Relaxed surfaces of La6Se6S20Hf10Na (C2/m)

Miller indices refer to the conventional cell with roughly a = 6.2 Å, b = 18.1 Å, c = 18.4 Å, beta = 90.2°. A slab's termination, or an adsorbate's site, needn't be the most stable one. Unless it was free, the lattice is the bulk crystal's, which may come from another functional.

A (001) slab (20 Hf, 12 La, 2 Na, 40 S and 12 Se atoms), relaxed in r2SCAN:
86
Lattice="9.496 0 0 -4.0133 11.6763 0 0 0 34.1001" pbc="T T F"
Na 0.512 0.123 8.013
S 7.974 0.481 9.775
S 1.869 1.683 9.771
S 5.274 2.814 9.821
S -0.826 4.013 9.786
S 2.564 5.137 9.807
S 5.981 6.322 9.801
S -0.147 7.519 9.8
S 3.269 8.665 9.838
S -2.833 9.857 9.781
S 0.556 10.982 9.802
Hf 5.947 0.843 11.241
Hf 0.532 5.562 11.231
Hf 3.944 6.67 11.217
Hf -2.182 7.916 11.239
Hf -0.176 2.069 11.257
Hf 3.252 3.171 11.285
Hf 6.643 4.355 11.261
Hf 1.227 9.04 11.273
Hf 4.633 10.208 11.307
Hf -1.447 11.425 11.28
S 0.529 0.123 12.782
S 7.295 2.405 12.839
S 1.18 3.601 12.792
S 4.607 4.772 12.764
S -1.477 5.952 12.768
S 1.937 7.092 12.832
S 5.288 8.24 12.841
S -0.837 9.431 12.803
S 2.576 10.611 12.777
S 3.947 1.263 12.862
La 5.224 3.146 15.088
La 3.233 8.991 15.089
La -0.477 1.412 15.223
La 1.356 5.278 15.223
La -2.485 7.252 15.205
La -0.641 11.112 15.224
Se -1.471 4.277 15.839
Se 4.219 6.15 15.848
Se -3.47 10.117 15.849
Se 6.235 0.313 15.856
Se 2.354 2.335 15.91
Se 0.352 8.171 15.905
Se 5.224 3.246 18.19
Se 1.342 5.268 18.244
Se 3.212 9.087 18.195
Se -0.448 1.304 18.261
Se 7.034 7.141 18.251
Se -0.655 11.108 18.252
La 6.222 0.303 18.877
La 8.054 4.169 18.877
La 4.206 6.145 18.876
La 6.049 10.005 18.895
La 2.354 2.435 19.012
La 0.331 8.266 19.011
S 3.631 4.318 21.238
S 2.971 0.809 21.336
S 6.398 1.98 21.308
S 0.283 3.176 21.261
S 7.048 5.458 21.318
S 0.989 6.646 21.323
S 4.401 7.826 21.297
S -1.724 9.017 21.259
S 1.627 10.165 21.268
S 5.042 11.305 21.332
Hf 0.935 1.226 22.839
Hf 4.326 2.41 22.815
Hf 7.754 3.512 22.843
Hf 5.011 5.832 22.82
Hf -1.069 7.049 22.793
Hf 2.337 8.217 22.827
Hf 7.045 0.019 22.869
Hf 1.631 4.738 22.859
Hf 5.747 9.342 22.861
Hf -0.38 10.587 22.883
S 5.013 0.444 24.293
S 8.404 1.568 24.314
S 2.304 2.767 24.279
S 5.709 3.898 24.329
S -0.396 5.1 24.325
S 3.009 6.275 24.298
S 6.397 7.4 24.319
S 0.295 8.592 24.263
S 3.711 9.738 24.3
S -2.417 10.935 24.299
Na 7.066 5.458 26.087

A (001) slab (40 Hf, 24 La, 4 Na, 80 S and 24 Se atoms), relaxed in r2SCAN:
172
Lattice="9.496 0 0 -4.0133 11.6763 0 0 0 52.5602" pbc="T T F"
Na 5.464 11.652 8.031
S 7.444 0.331 9.794
S 1.337 1.539 9.786
S 4.744 2.666 9.839
S 8.136 3.862 9.802
S 2.035 4.988 9.817
S 5.452 6.17 9.818
S -0.678 7.375 9.815
S 6.13 9.708 9.798
S 0.027 10.834 9.815
S 2.741 8.517 9.856
Hf 0.001 5.415 11.238
Hf 3.414 6.516 11.233
Hf 5.416 0.694 11.258
Hf 8.785 1.92 11.275
Hf 2.724 3.026 11.302
Hf 6.111 4.204 11.283
Hf 6.781 7.764 11.256
Hf 0.7 8.894 11.289
Hf 4.102 10.058 11.327
Hf -1.977 11.281 11.288
S 0.65 3.457 12.796
S 4.076 4.628 12.791
S 7.492 5.803 12.785
S 1.406 6.938 12.843
S -1.367 9.287 12.806
S 2.045 10.466 12.803
S 5.485 11.651 12.799
S 3.415 1.111 12.874
S 6.761 2.254 12.859
S 4.754 8.088 12.858
La 4.67 2.974 15.103
La 2.679 8.816 15.103
La 8.429 1.216 15.241
La 0.802 5.109 15.234
La 6.424 7.054 15.223
La -1.195 10.945 15.232
Se 5.657 0.154 15.937
Se 1.785 2.146 15.862
Se 7.467 4.102 15.854
Se 3.643 5.989 15.928
Se -0.214 7.98 15.857
Se 5.468 9.941 15.854
Se 4.624 3.139 18.196
Se 2.621 8.976 18.195
Se 8.489 1.145 18.274
Se 0.798 5.029 18.269
Se 6.482 6.982 18.265
Se -1.207 10.867 18.269
La 1.846 2.083 18.897
La 7.467 4.014 18.891
La -0.16 7.922 18.894
La 5.464 9.85 18.891
La 5.598 0.314 19.027
La 3.591 6.151 19.024
S 3.47 1.016 21.271
S 6.808 2.175 21.267
S 0.727 3.307 21.328
S 4.142 4.475 21.333
S -1.924 5.658 21.329
S 1.464 6.854 21.27
S 4.802 8.012 21.266
S -1.279 9.145 21.327
S 2.135 10.313 21.332
S -3.931 11.496 21.329
Hf 7.502 0.23 22.816
Hf 2.108 4.9 22.84
Hf 5.496 6.068 22.816
Hf 0.101 10.738 22.84
Hf 1.444 1.361 22.861
Hf 4.791 2.578 22.891
Hf 8.21 3.677 22.852
Hf -0.562 7.2 22.86
Hf 2.784 8.417 22.889
Hf 6.204 9.516 22.852
S 5.487 0.602 24.284
S 8.89 1.746 24.322
S 2.761 2.942 24.316
S 6.179 4.115 24.318
S 0.083 5.236 24.325
S 3.48 6.44 24.283
S 6.884 7.585 24.321
S 0.755 8.78 24.315
S 4.173 9.952 24.317
S -1.923 11.074 24.326
Na -1.94 5.645 26.279
Na -3.947 11.483 26.281
S 7.538 0.216 28.235
S 1.443 1.338 28.242
S 4.86 2.51 28.244
S -1.268 3.706 28.238
S 5.532 6.055 28.234
S -0.564 7.176 28.243
S 2.853 8.349 28.245
S -3.275 9.544 28.239
S 2.135 4.851 28.276
S 0.129 10.688 28.277
Hf 5.514 0.553 29.72
Hf -0.588 1.776 29.708
Hf 2.831 2.874 29.669
Hf 6.178 4.091 29.699
Hf 0.12 5.222 29.744
Hf 3.507 6.391 29.72
Hf -2.595 7.613 29.709
Hf 0.824 8.712 29.671
Hf 4.171 9.929 29.7
Hf -1.887 11.06 29.744
S 3.48 0.977 31.227
S 6.895 2.146 31.232
S 7.539 5.632 31.231
S 1.474 6.816 31.228
S 4.888 7.984 31.233
S 5.533 11.47 31.231
S 0.814 3.278 31.293
S 4.152 4.436 31.289
S -1.194 9.117 31.294
S 2.145 10.275 31.29
La 2.024 5.139 33.533
La 0.017 10.978 33.537
La 0.155 1.438 33.669
La 5.776 3.369 33.663
La -1.855 7.279 33.669
La 3.769 9.207 33.666
Se 6.824 0.424 34.292
Se -0.867 4.308 34.286
Se 4.815 6.262 34.291
Se -2.874 10.147 34.295
Se 2.997 2.314 34.364
Se 0.988 8.153 34.365
Se 1.965 5.299 36.624
Se -0.035 11.139 36.632
Se 0.155 1.35 36.706
Se 5.837 3.307 36.698
Se -1.859 7.188 36.706
Se 3.823 9.148 36.704
La 6.82 0.344 37.326
La -0.808 4.236 37.319
La 4.803 6.184 37.329
La -2.816 10.075 37.337
La 2.952 2.479 37.457
La 0.929 8.312 37.458
S 0.861 3.199 39.701
S 4.207 4.342 39.686
S -1.146 9.04 39.702
S 2.203 10.19 39.717
S 3.546 0.824 39.769
S 6.972 1.995 39.764
S -1.876 5.478 39.761
S 1.564 6.662 39.757
S 4.975 7.842 39.754
S -3.884 11.325 39.776
Hf -0.493 7.071 41.233
Hf 7.621 0.037 41.322
Hf 1.51 1.248 41.277
Hf 4.898 2.427 41.258
Hf -1.164 3.532 41.285
Hf 2.206 4.758 41.302
Hf 5.586 5.848 41.272
Hf 2.909 8.235 41.271
Hf -3.172 9.364 41.304
Hf 0.194 10.612 41.327
S 5.587 0.465 42.743
S 2.878 2.786 42.721
S 3.582 6.295 42.745
S 0.868 8.612 42.704
S 4.287 9.754 42.745
S -1.843 10.958 42.742
S -0.514 1.59 42.759
S 6.285 3.913 42.774
S 0.178 5.122 42.766
S -2.521 7.421 42.762
Na -1.856 5.477 44.529

A (15-1) slab (40 Hf, 24 La, 4 Na, 80 S and 24 Se atoms), relaxed in r2SCAN with the first 74 atoms held:
172
Lattice="17.8561 0 0 -5.4533 18.7308 0 0 0 29.3496" pbc="T T F"
La 7.591 4.596 12.128
La 14.494 0.828 12.239
S 3.637 17.122 12.31
S -3.548 17.169 12.275
S 0.042 17.204 12.334
S 7.164 17.198 12.299
S 10.782 17.182 12.35
S 8.999 10.146 12.444
S 12.583 10.105 12.44
S -1.692 10.108 12.456
S 1.863 10.148 12.455
S 5.405 10.15 12.464
Se 7.733 1.569 12.565
Se 0.879 4 12.694
La 11.94 4.789 13.066
Na 3.638 12.258 13.145
La 0.79 0.997 13.224
Se 11.851 1.785 13.595
Se 4.997 4.217 13.725
S -1.722 14.371 13.846
S 1.872 14.366 13.825
S 5.413 14.369 13.835
S 8.969 14.409 13.833
S 14.351 7.335 13.94
S 12.55 14.412 13.85
S 0.113 7.318 13.991
S 7.235 7.312 13.956
S 10.824 7.348 14.015
S 3.64 7.395 13.98
La 16.093 4.958 14.051
La 5.139 1.19 14.162
Se 16.037 1.964 14.637
Hf -3.515 16.025 14.598
Hf 0.102 15.975 14.594
Hf 3.64 16.028 14.619
Hf 7.167 15.989 14.634
Hf 10.741 15.99 14.638
Se 9.213 4.347 14.712
Hf -1.699 9.014 14.73
Hf 9.056 9.053 14.711
Hf 12.63 9.053 14.716
Hf 5.456 9.018 14.752
Hf 1.838 9.068 14.756
La 2.256 5.122 15.188
La 9.158 1.354 15.299
S 8.973 17.695 15.335
S -1.699 17.647 15.37
S 1.828 17.724 15.359
S 5.446 17.708 15.41
S 12.562 17.73 15.393
S 7.247 10.631 15.5
S 10.828 10.634 15.516
S 0.069 10.676 15.524
S 3.663 10.672 15.503
S 14.384 10.674 15.515
Se 2.397 2.095 15.625
Se 13.4 4.526 15.754
La 6.604 5.315 16.126
Na -1.697 12.784 16.205
La 13.31 1.523 16.284
Se 6.515 2.311 16.655
Se -0.339 4.743 16.785
S -3.464 14.892 16.885
S 0.078 14.895 16.895
S 3.633 14.935 16.893
S 7.214 14.937 16.91
S 10.798 14.897 16.906
S 1.899 7.838 17.016
S -1.696 7.921 17.04
S 9.015 7.861 17
La 10.757 5.484 17.111
S 12.633 7.844 17.051
S 5.489 7.874 17.075
La -0.197 1.716 17.222
S 7.287 6.319 7.528
S 14.328 6.068 7.868
S 10.789 5.966 7.953
S 0.011 5.846 8.057
La 8.638 3.835 8.284
S 3.673 5.746 8.257
Se 8.625 0.88 8.678
Hf 12.546 7.649 8.835
Hf 1.87 7.33 8.922
Hf 5.438 7.427 8.884
Hf -1.724 7.491 8.949
Hf 9.001 7.611 8.85
S 0.119 9.148 9.214
S 3.638 9.117 9.178
S 14.384 9.278 9.22
S 10.744 9.379 9.19
La 12.784 4.062 9.302
S 7.174 9.297 9.264
Se 12.946 1.169 9.595
Se 6.161 3.465 9.695
S 0.052 14.837 10.11
Na 9.023 11.918 10.238
La 6.188 0.607 10.321
La -0.735 4.076 10.254
S 7.226 14.279 10.404
S 10.723 14.32 10.402
S -3.527 14.272 10.466
S 3.618 14.071 10.604
Se 17.086 1.276 10.657
Se 10.23 3.707 10.779
La 3.643 4.379 11.023
S 12.58 6.705 11.026
La 10.459 0.743 11.06
S 9.03 6.816 11.112
S -1.683 6.688 11.224
S 1.863 6.703 11.218
S 5.488 6.674 11.172
Se 3.557 1.457 11.562
Hf 5.404 15.349 11.646
Hf -1.769 15.44 11.64
Hf 1.867 15.427 11.635
Hf 12.548 15.393 11.649
Se 14.485 3.828 11.727
Hf 0.103 8.521 11.749
Hf 3.668 8.489 11.733
Hf 7.188 8.54 11.75
Hf 10.823 8.502 11.72
Hf 14.393 8.522 11.717
Hf 8.968 15.459 11.667
Se 10.765 2.484 17.623
Hf 1.838 16.522 17.601
Hf 5.404 16.52 17.633
Hf 8.974 16.541 17.63
Hf 12.609 16.503 17.6
Hf -1.727 16.554 17.616
Hf 0.074 9.616 17.715
Hf 3.71 9.602 17.71
Hf 7.249 9.65 17.7
Hf 10.829 9.584 17.683
Hf 14.393 9.693 17.703
Se 3.837 4.855 17.788
S 0.078 18.34 18.132
S 3.624 18.354 18.126
S 10.767 18.226 18.237
S -3.547 18.369 18.178
La 3.751 1.932 18.327
La 14.791 5.569 18.29
S 7.217 18.338 18.323
Se 15.02 2.604 18.57
Se 8.165 5.035 18.693
S -1.677 10.971 18.745
S 9.074 10.722 18.948
S 5.468 10.771 18.884
S 12.571 10.764 18.945
La 1.206 5.705 19.029
La 8.129 2.235 19.095
Na 10.774 13.125 19.112
S 1.889 10.206 19.24
Se 1.234 2.846 19.655
Se 12.304 5.143 19.755
La 12.466 2.25 20.047
S 12.623 15.746 20.086
S 5.413 15.765 20.13
S 1.822 15.894 20.135
S 9.053 15.664 20.159
S -1.697 15.926 20.171
Hf 3.665 17.552 20.401
Hf 0.071 17.713 20.428
Hf 7.251 17.394 20.514
Hf 10.796 17.431 20.5
Hf -3.497 17.615 20.466
Se -1.231 5.432 20.671
S 3.722 0.566 21.093
La 16.612 2.477 21.066
S 7.383 0.466 21.292
S 14.462 0.346 21.397
S 10.922 0.243 21.482
S -5.346 18.723 21.821

A (001) slab (10 Hf, 6 La, 1 Na, 20 S and 6 Se atoms), relaxed in r2SCAN with the first 17 atoms held:
43
Lattice="6.1734 0 0 3.0867 8.9804 0 0 0 32.1378" pbc="T T F"
S 0.07 0 12.754
S 3.196 1.776 12.832
S 6.266 3.636 12.807
S 3.179 5.344 12.807
S 6.283 7.205 12.832
La 4.642 0 15.199
La 1.745 3.014 15.168
La 4.832 5.966 15.168
Se 1.64 0 15.843
Se 4.784 2.98 15.882
Se 7.87 6 15.882
Se 1.662 2.98 18.218
Se 4.748 6 18.218
Se 4.806 0 18.257
La 1.804 0 18.901
La 4.7 3.014 18.932
La 7.787 5.966 18.932
Na 0.068 0 8.088
S 2.134 0 9.767
S 5.226 1.803 9.769
S 2.159 3.584 9.819
S 5.245 5.396 9.819
S 8.313 7.177 9.769
Hf 4.16 0 11.253
Hf 1.12 1.81 11.294
Hf 4.246 3.588 11.255
Hf 7.333 5.392 11.255
Hf 4.207 7.17 11.294
S 0.204 0 21.346
S 3.253 1.771 21.275
S 6.348 3.63 21.297
S 3.262 5.351 21.297
S 6.34 7.209 21.275
Hf 5.327 1.799 22.837
Hf 8.413 7.181 22.837
Hf 2.263 0 22.895
Hf 2.21 3.583 22.856
Hf 5.297 5.397 22.856
S 4.338 0 24.305
S 1.212 1.792 24.308
S 4.29 3.589 24.279
S 7.377 5.392 24.279
S 4.298 7.189 24.308

A (151) slab (40 Hf, 24 La, 4 Na, 80 S and 24 Se atoms), relaxed in r2SCAN with the first 66 atoms held:
172
Lattice="17.8561 0 0 5.2183 18.7081 0 0 0 28.7446" pbc="T T F"
S 10.785 2.141 12.024
S 14.312 2.218 12.039
S 3.64 2.161 12.056
La 11.344 14.623 12.295
Hf 5.319 10.629 12.405
Hf 8.892 10.628 12.409
Hf 16.11 10.628 12.362
Hf 12.492 10.674 12.382
Hf 19.648 10.671 12.403
La 18.146 18.383 12.437
Na 14.31 7.086 12.84
Se 11.434 17.635 12.777
Se 4.549 15.247 12.904
La 15.693 14.499 13.244
Hf 1.872 3.545 13.272
Hf 5.445 3.544 13.276
Hf 8.972 3.502 13.278
Hf 12.51 3.545 13.319
Hf 16.128 3.499 13.299
La 22.494 18.258 13.386
S 7.124 12.012 13.625
S 14.308 11.955 13.642
S 3.597 11.999 13.7
S 10.713 12.026 13.692
S 17.835 12.031 13.657
Se 15.551 17.502 13.822
Se 8.735 15.075 13.947
S 5.366 8.891 14.211
S 8.949 8.853 14.194
S 12.544 8.856 14.173
S 16.085 8.855 14.183
S 19.641 8.893 14.195
La 19.712 14.281 14.373
La 8.791 18.096 14.372
S 17.918 4.778 14.533
S 3.644 4.776 14.55
S 7.199 4.814 14.562
S 10.741 4.813 14.571
S 14.335 4.816 14.55
Se 19.767 17.302 14.797
Se 12.952 14.875 14.923
S 1.831 1.67 15.045
S 5.449 1.638 15.087
S 12.571 1.643 15.053
S 8.976 1.714 15.102
S 16.16 1.657 15.12
Hf 10.774 10.124 15.425
Hf 7.157 10.17 15.445
La 6.008 14.119 15.359
Hf 3.557 10.124 15.472
Hf 17.839 10.125 15.468
Hf 14.312 10.167 15.467
La 12.81 17.879 15.5
Se 6.098 17.131 15.841
Na 8.974 6.583 15.904
Se 17.069 14.743 15.967
Hf 3.637 2.998 16.341
Hf 14.392 3.041 16.336
Hf 17.966 3.04 16.34
La 10.357 13.995 16.308
Hf 7.174 3.041 16.383
Hf 10.792 2.995 16.363
La 17.158 17.754 16.45
S 8.973 11.451 16.706
S 12.499 11.527 16.721
S 19.644 11.508 16.688
S 16.101 11.281 7.725
S 5.354 10.284 7.803
S 8.925 10.474 7.785
S 12.549 10.403 7.868
S 19.58 9.941 8
Se 19.187 16.082 7.986
La 13.964 0.308 8.574
S 12.604 2.932 8.603
S 1.763 2.608 8.815
S 5.342 2.321 8.915
S 16.099 2.424 8.909
Se 5.63 16.074 8.88
S 9.002 2.199 9.069
Hf 3.577 10.864 9.32
Hf 7.125 10.983 9.316
Hf 10.707 11.021 9.325
Hf 17.886 11.072 9.373
Hf 14.264 11.184 9.369
La 16.763 15.224 9.439
La 0.257 0.206 9.585
Na 19.624 7.652 9.807
Se 16.715 18.152 9.781
Se 9.829 15.818 9.939
Hf 7.196 3.427 10.248
Hf 3.61 3.64 10.211
Hf 10.735 3.639 10.176
Hf 14.325 3.767 10.24
La 21.025 15.143 10.163
Hf 17.837 3.69 10.313
S 19.708 12.447 10.382
S 5.331 12.481 10.449
S 8.914 12.467 10.549
S 12.457 12.518 10.509
La 9.9 18.627 10.485
S 16.104 12.595 10.701
Se 14.12 15.639 10.874
Se 20.785 18.038 10.876
S 14.296 9.379 11.02
S 8.927 5.044 11.138
S 5.449 5.058 11.14
S 3.583 9.255 11.126
S 7.138 9.333 11.082
S 17.84 9.317 11.078
S 10.708 9.356 11.082
La 7.244 14.918 11.139
S 1.827 5.185 11.171
S 16.088 5.245 11.239
S 12.499 5.181 11.27
La 14.204 18.587 11.312
Se 7.231 17.877 11.77
Se 18.31 15.369 11.9
S 17.9 2.055 12.057
S 7.17 1.995 12.168
S 16.115 11.674 16.576
S 5.384 11.614 16.688
Se 10.193 17.008 16.844
Se 21.271 14.5 16.974
La 14.299 13.79 17.432
S 7.196 8.424 17.505
S 10.785 8.488 17.475
S 1.845 4.414 17.619
S 3.601 8.484 17.574
S 14.357 8.625 17.607
S 17.835 8.611 17.604
La 21.259 17.46 17.606
S 8.988 4.29 17.725
S 12.577 4.313 17.663
S 16.146 4.336 17.662
S 5.444 4.352 17.667
Se 7.717 14.339 17.869
Se 14.382 16.738 17.87
S 7.18 1.074 18.044
S 10.828 1.151 18.236
S 14.37 1.202 18.195
S 17.954 1.188 18.296
La 18.602 13.75 18.259
S 3.576 1.222 18.362
Hf 5.447 9.979 18.432
Hf 8.959 9.902 18.505
Hf 19.674 10.028 18.533
Hf 16.089 10.242 18.497
Hf 12.549 10.03 18.568
La 7.478 17.234 18.581
Se 18.673 16.559 18.805
Na 3.66 6.017 18.938
Se 11.787 14.225 18.963
La 5.172 13.463 19.159
La 11.74 17.153 19.305
Hf 9.02 2.485 19.376
Hf 5.398 2.597 19.371
Hf 12.578 2.648 19.419
Hf 16.159 2.686 19.429
Hf 1.851 2.805 19.424
S 14.282 11.47 19.675
S 7.185 11.244 19.836
S 17.942 11.348 19.83
S 3.666 11.06 19.929
Se 5.016 16.304 19.865
S 10.68 10.737 20.142
La 9.32 13.361 20.171
S 3.704 3.728 20.744
Se 9.316 16.295 20.759
S 10.735 3.266 20.877
S 17.93 3.385 20.942
S 7.184 2.388 21.02
S 14.359 3.195 20.96

A (101) slab (40 Hf, 24 La, 4 Na, 80 S and 24 Se atoms), relaxed in r2SCAN with the first 70 atoms held:
172
Lattice="17.9607 0 0 0 19.4223 0 0 0 27.0507" pbc="T T F"
La 8.98 4.119 11.527
Hf 5.391 15.505 11.585
Hf 12.57 15.505 11.585
Hf 1.809 15.557 11.612
Hf 16.152 15.557 11.612
La 3.014 4.208 11.699
La 14.947 4.208 11.699
Hf 8.98 15.525 11.671
Se 0 3.533 11.808
Se 6 3.514 11.874
Se 11.961 3.514 11.874
S 3.636 17.322 12.114
S 7.205 17.34 12.09
S 10.756 17.34 12.09
S 14.324 17.322 12.114
S 0 17.279 12.152
S 5.344 6.898 12.328
S 8.98 6.941 12.289
S 12.617 6.898 12.328
S 1.776 6.879 12.351
S 16.185 6.879 12.351
Se 2.98 1.283 12.567
Se 8.98 1.264 12.633
Se 14.98 1.283 12.567
La 5.966 0.59 12.743
La 11.994 0.59 12.743
Hf 0 8.694 12.771
Hf 7.172 8.663 12.83
Hf 10.789 8.663 12.83
La 0 0.678 12.914
Hf 3.59 8.715 12.857
Hf 14.371 8.715 12.857
S 1.789 10.409 13.336
S 8.98 10.4 13.306
S 16.171 10.409 13.336
S 5.398 10.377 13.363
S 12.563 10.377 13.363
Na 0 12.59 13.688
S 1.789 14.77 14.04
S 5.398 14.803 14.012
S 12.563 14.803 14.012
S 16.171 14.77 14.04
S 8.98 14.779 14.069
La 0 5.079 14.461
Hf 3.59 16.464 14.518
Hf 7.172 16.517 14.546
Hf 10.789 16.517 14.546
Hf 14.371 16.464 14.518
La 5.966 5.167 14.632
La 11.994 5.167 14.632
Hf 0 16.485 14.605
Se 8.98 4.493 14.742
Se 2.98 4.474 14.808
Se 14.98 4.474 14.808
S 1.776 18.3 15.024
S 5.344 18.282 15.048
S 12.617 18.282 15.048
S 16.185 18.3 15.024
S 8.98 18.238 15.086
S 0 7.9 15.223
S 7.205 7.839 15.285
S 10.756 7.839 15.285
S 3.636 7.857 15.261
S 14.324 7.857 15.261
Se 6 2.243 15.501
Se 11.961 2.243 15.501
Se 0 2.224 15.567
La 3.014 1.549 15.677
La 14.947 1.549 15.677
Hf 8.98 9.654 15.704
S 1.72 13.439 7.598
S 16.241 13.439 7.598
S 5.384 13.239 7.653
S 12.577 13.239 7.653
S 8.98 13.083 7.884
Hf 3.624 14.508 8.731
Hf 14.336 14.508 8.731
Hf 0 14.8 8.741
Na 0 11.533 8.766
Hf 7.164 14.478 8.757
Hf 10.797 14.478 8.757
Se 2.951 2.575 8.939
Se 8.98 2.61 8.93
Se 15.01 2.575 8.939
S 0 6.113 8.885
La 0 3.13 8.967
La 5.907 3.346 9.011
La 12.054 3.346 9.011
S 5.381 16.302 9.124
S 8.98 16.311 9.072
S 12.58 16.302 9.124
S 1.884 16.469 9.113
S 16.077 16.469 9.113
S 7.212 5.997 9.196
S 10.748 5.997 9.196
S 3.675 5.921 9.264
S 14.286 5.921 9.264
Se 5.989 0.439 9.698
Se 11.972 0.439 9.698
Se 0 0.327 9.798
La 2.998 19.149 9.945
La 14.963 19.149 9.945
Hf 1.819 7.493 10.017
Hf 16.142 7.493 10.017
Hf 8.98 7.634 10.003
Hf 5.386 7.603 10.072
Hf 12.575 7.603 10.072
La 8.98 19.171 10.092
S 0 9.263 10.222
S 7.173 9.359 10.241
S 10.787 9.359 10.241
S 3.547 9.288 10.261
S 14.414 9.288 10.261
Na 8.98 11.558 10.543
S 0 13.813 10.968
S 3.577 13.769 11.031
S 14.384 13.769 11.031
S 7.185 13.749 11.073
S 10.776 13.749 11.073
Hf 1.833 9.575 15.701
Hf 5.408 9.606 15.727
Hf 12.553 9.606 15.727
Hf 16.127 9.575 15.701
La 8.98 1.642 15.851
S 3.582 11.355 16.316
S 7.172 11.402 16.296
S 10.789 11.402 16.296
S 14.378 11.355 16.316
S 0 11.308 16.354
Na 8.98 13.597 16.849
S 7.176 15.824 17.132
S 10.784 15.824 17.132
S 0 15.923 17.124
S 3.56 15.897 17.099
S 14.401 15.897 17.099
La 8.98 5.991 17.295
Hf 5.391 17.588 17.307
Hf 12.569 17.588 17.307
La 2.997 6.049 17.445
La 14.964 6.049 17.445
Hf 8.98 17.551 17.375
Hf 1.805 17.661 17.362
Hf 16.156 17.661 17.362
Se 0 5.427 17.568
Se 5.991 5.308 17.673
Se 11.97 5.308 17.673
S 3.668 19.256 18.108
S 14.293 19.256 18.108
S 1.846 8.714 18.218
S 16.115 8.714 18.218
S 5.371 8.835 18.235
S 12.59 8.835 18.235
S 7.215 19.19 18.18
S 10.745 19.19 18.18
S 8.98 8.831 18.288
La 5.901 2.41 18.368
La 12.06 2.41 18.368
La 0 2.632 18.412
Se 2.95 3.187 18.433
Se 15.01 3.187 18.433
Se 8.98 3.139 18.452
S 0 19.078 18.468
Hf 0 10.501 18.65
Hf 3.614 10.64 18.629
Hf 14.346 10.64 18.629
Hf 7.149 10.66 18.609
Hf 10.811 10.66 18.609
S 8.98 12.032 19.493
S 5.389 11.916 19.689
S 12.572 11.916 19.689
S 1.766 11.683 19.808
S 16.195 11.683 19.808
